Relaxed structures: P4/mbm V3B2(100) on Pm-3m BaSnO3(100)

2 cells of V3B2(100) on 2 of BaSnO3(100), with [001] along [011]; the film is strained by +2.3% and −2.9% in the plane and +0.4% along its normal. The learned potential PET-MAD placed the film on the substrate, for up to three pairs of terminations. DFT then relaxed up to 6 Å on each side of the interface, with the rest of the substrate held and the rest of the film rigid, and the same atoms of each slab alone.

The interface (16 B, 10 Ba, 30 O, 10 Sn and 24 V atoms), relaxed in r2SCAN+rVV10:
90
Lattice="4.1233 4.1233 0 -4.1233 4.1233 0 0 0 44.8" pbc="T T F"
O 2.059 2.06 6.93
O 2.059 6.183 6.93
Ba -4.122 4.122 7.054
Ba 0.001 4.122 7.054
O 0 2.06 8.99
O -2.061 4.122 8.991
O 2.062 4.122 8.991
Sn -2.063 6.183 8.969
O 0 6.183 8.99
Sn 2.061 6.183 8.969
O -2.063 2.062 11.04
O 2.061 2.062 11.04
Ba -0.003 4.12 11.069
Ba 4.121 4.12 11.069
Sn -2.062 2.062 13.103
O 0 2.062 13.103
Sn 2.062 2.062 13.103
O -2.062 4.123 13.103
O 2.062 4.123 13.103
O 0 6.185 13.103
Ba 0 0 15.165
O -2.062 2.062 15.165
O 2.062 2.062 15.165
Ba 0 4.123 15.165
Sn -2.062 2.062 17.226
O 0 2.062 17.226
Sn 2.062 2.062 17.226
O -2.062 4.123 17.226
O 2.062 4.123 17.226
O 0 6.185 17.226
Ba 0 0 19.288
O -2.062 2.062 19.288
O 2.062 2.062 19.288
Ba 0 4.123 19.288
O 0.009 2.059 21.265
O 2.068 4.119 21.264
Sn -2.048 2.053 21.359
O -2.052 4.12 21.401
Sn -2.059 6.186 21.356
O 0.008 6.18 21.401
Ba -0.036 0.04 23.297
Ba 0.064 4.068 23.306
O -1.874 1.881 23.441
O 1.908 2.226 23.441
O -2.063 4.11 24.897
O 0.025 6.194 24.904
Sn -2.247 2.26 25.514
Sn -1.819 5.949 25.486
O 0.018 2.094 25.845
O 2.052 4.128 25.842
V 0.958 3.218 27.2
V -0.865 0.905 27.27
B -2.455 2.482 27.938
B -0.418 4.561 28.073
V -2.648 4.742 28.369
V -0.593 6.794 28.364
V -0.584 2.66 29.158
V 1.486 4.731 29.156
B -0.432 0.457 29.488
B 1.613 2.537 29.474
V -2.969 2.993 30.12
V -0.919 5.067 30.145
B -1.351 1.377 30.789
B 0.706 3.443 30.785
V 0.862 1.225 31.173
V 2.924 3.286 31.173
V -1.198 3.282 31.966
V 0.866 5.347 31.966
B -3.415 3.441 32.357
B -1.356 5.505 32.365
V -0.896 0.922 33.006
V 1.165 2.984 33.006
B -2.502 2.529 33.626
B -0.441 4.591 33.626
V -2.67 4.756 34.03
V -0.608 6.817 34.03
V -0.589 2.676 34.805
V 1.472 4.738 34.805
B -0.442 0.468 35.267
B 1.62 2.529 35.267
V -2.962 2.987 35.809
V -0.9 5.049 35.809
B -1.39 1.417 36.492
B 0.672 3.478 36.492
V 0.84 1.248 36.929
V 2.901 3.31 36.929
V -1.284 3.37 37.603
V 0.778 5.432 37.603
B -3.389 3.414 37.85
B -1.327 5.475 37.85

The strained slab of P4/mbm V3B2(100) alone (16 B and 24 V atoms), relaxed in r2SCAN+rVV10:
40
Lattice="4.1233 4.1233 0 -4.1233 4.1233 0 0 0 24" pbc="T T F"
V -0.918 0.964 6.749
V 1.143 3.025 6.749
B -2.439 2.484 7.412
B -0.377 4.546 7.412
V -2.587 4.694 7.716
V -0.525 6.755 7.716
V -0.513 2.62 8.485
V 1.548 4.681 8.485
B -0.369 0.415 8.877
B 1.692 2.476 8.877
V -2.914 2.959 9.54
V -0.853 5.021 9.54
B -1.293 1.338 10.172
B 0.768 3.4 10.172
V 0.921 1.185 10.563
V 2.983 3.247 10.563
V -1.134 3.241 11.352
V 0.927 5.303 11.352
B -3.355 3.4 11.753
B -1.294 5.462 11.753
V -0.834 0.879 12.394
V 1.228 2.941 12.394
B -2.44 2.486 13.014
B -0.378 4.548 13.014
V -2.607 4.713 13.419
V -0.545 6.774 13.419
V -0.527 2.633 14.194
V 1.535 4.695 14.194
B -0.379 0.424 14.656
B 1.683 2.486 14.656
V -2.899 2.944 15.198
V -0.837 5.006 15.198
B -1.327 1.373 15.88
B 0.735 3.435 15.88
V 0.902 1.205 16.317
V 2.964 3.266 16.317
V -1.221 3.327 16.991
V 0.841 5.388 16.991
B -3.326 3.37 17.239
B -1.264 5.432 17.239

The interface (16 B, 10 Ba, 30 O, 10 Sn and 24 V atoms), relaxed in r2SCAN+rVV10:
90
Lattice="4.1233 4.1233 0 -4.1233 4.1233 0 0 0 44.8" pbc="T T F"
O 2.059 2.06 6.935
O 2.059 6.183 6.935
Ba -4.122 4.122 7.059
Ba 0.001 4.122 7.059
O 0 2.06 8.995
O -2.061 4.122 8.996
O 2.062 4.122 8.996
Sn -2.063 6.183 8.974
O 0 6.183 8.995
Sn 2.061 6.183 8.974
O -2.063 2.062 11.045
O 2.061 2.062 11.045
Ba -0.003 4.12 11.074
Ba 4.121 4.12 11.074
Sn -2.062 2.062 13.108
O 0 2.062 13.108
Sn 2.062 2.062 13.108
O -2.062 4.123 13.108
O 2.062 4.123 13.108
O 0 6.185 13.108
Ba 0 0 15.17
O -2.062 2.062 15.17
O 2.062 2.062 15.17
Ba 0 4.123 15.17
Sn -2.062 2.062 17.231
O 0 2.062 17.231
Sn 2.062 2.062 17.231
O -2.062 4.123 17.231
O 2.062 4.123 17.231
O 0 6.185 17.231
Ba 0 0 19.293
O -2.062 2.062 19.293
O 2.062 2.062 19.293
Ba 0 4.123 19.293
Sn -2.054 2.054 21.35
O 0.005 2.061 21.281
O 2.062 4.119 21.281
Sn 2.058 2.066 21.367
O -2.058 4.123 21.399
O 0.001 6.182 21.399
Ba -0.026 0.027 23.347
O -1.917 1.918 23.403
Ba 0.035 4.089 23.35
O 1.928 2.197 23.457
O -2.073 4.11 25.044
O 0.016 6.193 25.044
Sn -2.178 2.18 25.447
Sn -1.906 6.031 25.535
O -0.039 2.042 25.591
O 2.094 4.165 25.593
V 0.009 2.149 27.412
V 1.984 4.119 27.413
B -2.17 2.175 27.864
B -0.097 4.228 27.951
V -3.77 3.778 28.293
V -1.758 5.887 28.377
B -1.249 1.256 29.024
B 0.805 3.325 29.135
V -1.442 3.507 29.445
V 0.624 5.572 29.446
V 0.635 1.427 30.228
V 2.704 3.495 30.228
B -3.343 3.35 30.605
B -1.276 5.407 30.629
V -1.722 1.729 31.263
V 0.335 3.796 31.293
B -0.121 0.129 31.894
B 1.94 2.191 31.897
V -2.025 4.092 32.282
V 0.039 6.156 32.282
V 0.037 2.032 33.104
V 2.099 4.093 33.104
B -2.18 2.188 33.495
B -0.118 4.25 33.495
V -3.785 3.792 34.106
V -1.724 5.854 34.106
B -1.272 1.281 34.772
B 0.789 3.343 34.772
V -1.416 3.485 35.151
V 0.645 5.546 35.151
V 0.633 1.437 35.93
V 2.695 3.499 35.93
B -3.296 3.306 36.298
B -1.234 5.368 36.298
V -1.717 1.725 37.084
V 0.345 3.787 37.084
B -0.07 0.08 37.478
B 1.992 2.142 37.478
V -2.116 4.186 37.868
V -0.054 6.248 37.868

The strained slab of P4/mbm V3B2(100) alone (16 B and 24 V atoms), relaxed in r2SCAN+rVV10:
40
Lattice="4.1233 4.1233 0 -4.1233 4.1233 0 0 0 24" pbc="T T F"
V -0.003 2.074 6.819
V 2.058 4.135 6.819
B -2.094 2.103 7.201
B -0.032 4.165 7.201
V -3.773 3.782 7.61
V -1.712 5.844 7.61
B -1.208 1.217 8.404
B 0.854 3.278 8.405
V -1.419 3.489 8.742
V 0.643 5.551 8.742
V 0.668 1.403 9.54
V 2.729 3.465 9.54
B -3.316 3.325 9.917
B -1.255 5.387 9.917
V -1.705 1.714 10.574
V 0.357 3.776 10.574
B -0.098 0.107 11.197
B 1.964 2.168 11.197
V -2 4.071 11.585
V 0.062 6.132 11.585
V 0.059 2.011 12.405
V 2.121 4.073 12.405
B -2.158 2.167 12.796
B -0.096 4.229 12.796
V -3.763 3.772 13.407
V -1.701 5.833 13.407
B -1.25 1.26 14.073
B 0.811 3.322 14.073
V -1.394 3.464 14.452
V 0.668 5.526 14.452
V 0.655 1.416 15.231
V 2.717 3.478 15.231
B -3.274 3.285 15.599
B -1.212 5.347 15.599
V -1.695 1.705 16.385
V 0.367 3.766 16.385
B -0.048 0.06 16.779
B 2.014 2.121 16.779
V -2.093 4.166 17.169
V -0.032 6.228 17.169

The interface (16 B, 10 Ba, 30 O, 10 Sn and 24 V atoms), relaxed in r2SCAN+rVV10:
90
Lattice="4.1233 4.1233 0 -4.1233 4.1233 0 0 0 44.8" pbc="T T F"
O 2.059 2.06 6.822
O 2.059 6.183 6.822
Ba -4.122 4.122 6.946
Ba 0.001 4.122 6.946
O 0 2.06 8.882
O -2.061 4.122 8.882
O 2.062 4.122 8.882
Sn -2.063 6.183 8.861
O 0 6.183 8.882
Sn 2.061 6.183 8.861
O -2.063 2.062 10.931
O 2.061 2.062 10.931
Ba -0.003 4.12 10.96
Ba 4.121 4.12 10.96
Sn -2.062 2.062 12.995
O 0 2.062 12.995
Sn 2.062 2.062 12.995
O -2.062 4.123 12.995
O 2.062 4.123 12.995
O 0 6.185 12.995
Ba 0 0 15.056
O -2.062 2.062 15.056
O 2.062 2.062 15.056
Ba 0 4.123 15.056
Sn -2.062 2.062 17.118
O 0 2.062 17.118
Sn 2.062 2.062 17.118
O -2.062 4.123 17.118
O 2.062 4.123 17.118
O 0 6.185 17.118
Ba 0 0 19.18
O -2.062 2.062 19.18
O 2.062 2.062 19.18
Ba 0 4.123 19.18
O 0.001 2.066 21.144
O 2.058 4.122 21.144
Sn 2.047 2.076 21.235
Sn -2.054 2.055 21.263
O -2.067 4.133 21.301
O -0.01 6.191 21.301
Ba -0.035 0.036 23.208
Ba 0.019 4.105 23.213
O -1.87 1.872 23.331
O 1.844 2.28 23.341
O -2.068 4.118 24.782
O 0.007 6.191 24.782
Sn -1.91 6.035 25.314
Sn -2.228 2.229 25.435
O -0.136 2.117 25.855
O 2.01 4.262 25.852
B -3.568 3.57 27.456
B -1.58 5.706 27.502
V 0.385 1.672 27.585
V 2.455 3.742 27.584
V -1.658 3.718 28.417
V 0.408 5.784 28.418
B -1.47 1.473 28.83
B 0.586 3.541 28.827
V -4.023 4.026 29.511
V -1.969 6.095 29.532
B -2.407 2.41 30.063
B -0.349 4.476 30.067
V -0.198 2.263 30.493
V 1.863 4.324 30.493
V -2.244 4.309 31.282
V -0.182 6.371 31.282
B -0.357 0.36 31.7
B 1.706 2.42 31.705
V -1.967 1.97 32.318
V 0.095 4.031 32.319
B -3.565 3.569 32.964
B -1.503 5.63 32.964
V 0.4 1.664 33.353
V 2.462 3.726 33.353
V -1.66 3.724 34.149
V 0.402 5.786 34.149
B -1.507 1.511 34.549
B 0.555 3.573 34.549
V -4.013 4.017 35.172
V -1.951 6.078 35.172
B -2.44 2.443 35.85
B -0.379 4.505 35.85
V -0.232 2.295 36.223
V 1.83 4.356 36.223
V -2.286 4.351 36.993
V -0.225 6.412 36.993
B -0.344 0.347 37.276
B 1.718 2.409 37.276
V 0.241 3.878 37.961
V 2.302 5.94 37.961

The strained slab of P4/mbm V3B2(100) alone (16 B and 24 V atoms), relaxed in r2SCAN+rVV10:
40
Lattice="4.1233 4.1233 0 -4.1233 4.1233 0 0 0 24" pbc="T T F"
B -3.609 3.618 6.727
B -1.547 5.679 6.727
V 0.467 1.603 7.005
V 2.529 3.665 7.005
V -1.676 3.747 7.66
V 0.385 5.808 7.66
B -1.504 1.513 8.106
B 0.557 3.574 8.106
V -4.065 4.074 8.787
V -2.004 6.136 8.787
B -2.444 2.453 9.331
B -0.383 4.514 9.331
V -0.246 2.316 9.8
V 1.816 4.378 9.8
V -2.282 4.352 10.562
V -0.22 6.414 10.562
B -0.39 0.399 10.981
B 1.672 2.46 10.981
V -2.001 2.009 11.599
V 0.061 4.071 11.599
B -3.599 3.608 12.241
B -1.537 5.67 12.241
V 0.366 1.704 12.63
V 2.428 3.765 12.63
V -1.694 3.764 13.426
V 0.368 5.826 13.426
B -1.541 1.551 13.826
B 0.52 3.612 13.826
V -4.047 4.056 14.45
V -1.986 6.118 14.45
B -2.475 2.483 15.127
B -0.413 4.545 15.127
V -0.266 2.334 15.5
V 1.795 4.396 15.5
V -2.32 4.39 16.27
V -0.259 6.452 16.27
B -0.378 0.387 16.553
B 1.684 2.449 16.553
V -1.855 1.856 17.238
V 0.206 3.917 17.238
